Relaxed structures: Co2AgS4

Hydrostatic pressure was applied to Co2AgS4. The atoms and the lattice relaxed at each pressure.

Co2AgS4 (Fd-3m), relaxed in PBEsol (GPAW):
{"group": "Fd-3m", "origin": 2, "cell": {"a": 9.605}, "sites": [["Ag", "8a", 0.125, 0.125, 0.125], ["Co", "16d", 0, 0, 0.5], ["S", "32e", 0.0188, 0.0188, 0.7312]]}

Co2AgS4 (Fd-3m), at 2.5 GPa, relaxed in r2SCAN (VASP):
{"group": "Fd-3m", "origin": 2, "cell": {"a": 9.631}, "sites": [["Ag", "8a", 0.125, 0.125, 0.125], ["Co", "16d", 0, 0, 0.5], ["S", "32e", 0.0181, 0.0181, 0.7319]]}

Co2AgS4 (Fd-3m), at 2.5 GPa, relaxed in PBEsol (GPAW):
{"group": "Fd-3m", "origin": 2, "cell": {"a": 9.543}, "sites": [["Ag", "8a", 0.125, 0.125, 0.125], ["Co", "16d", 0, 0, 0.5], ["S", "32e", 0.0185, 0.0185, 0.7315]]}

Co2AgS4 (Fd-3m), at 5 GPa, relaxed in r2SCAN (VASP):
{"group": "Fd-3m", "origin": 2, "cell": {"a": 9.569}, "sites": [["Ag", "8a", 0.125, 0.125, 0.125], ["Co", "16d", 0, 0, 0.5], ["S", "32e", 0.0179, 0.0179, 0.7321]]}

Co2AgS4 (Fd-3m), at 5 GPa, relaxed in PBEsol (GPAW):
{"group": "Fd-3m", "origin": 2, "cell": {"a": 9.485}, "sites": [["Ag", "8a", 0.125, 0.125, 0.125], ["Co", "16d", 0, 0, 0.5], ["S", "32e", 0.0182, 0.0182, 0.7318]]}

Co2AgS4 (Fd-3m), at 7.5 GPa, relaxed in r2SCAN (VASP):
{"group": "Fd-3m", "origin": 2, "cell": {"a": 9.513}, "sites": [["Ag", "8a", 0.125, 0.125, 0.125], ["Co", "16d", 0, 0, 0.5], ["S", "32e", 0.0177, 0.0177, 0.7323]]}

Co2AgS4 (Fd-3m), at 7.5 GPa, relaxed in PBEsol (GPAW):
{"group": "Fd-3m", "origin": 2, "cell": {"a": 9.433}, "sites": [["Ag", "8a", 0.125, 0.125, 0.125], ["Co", "16d", 0, 0, 0.5], ["S", "32e", 0.018, 0.018, 0.732]]}
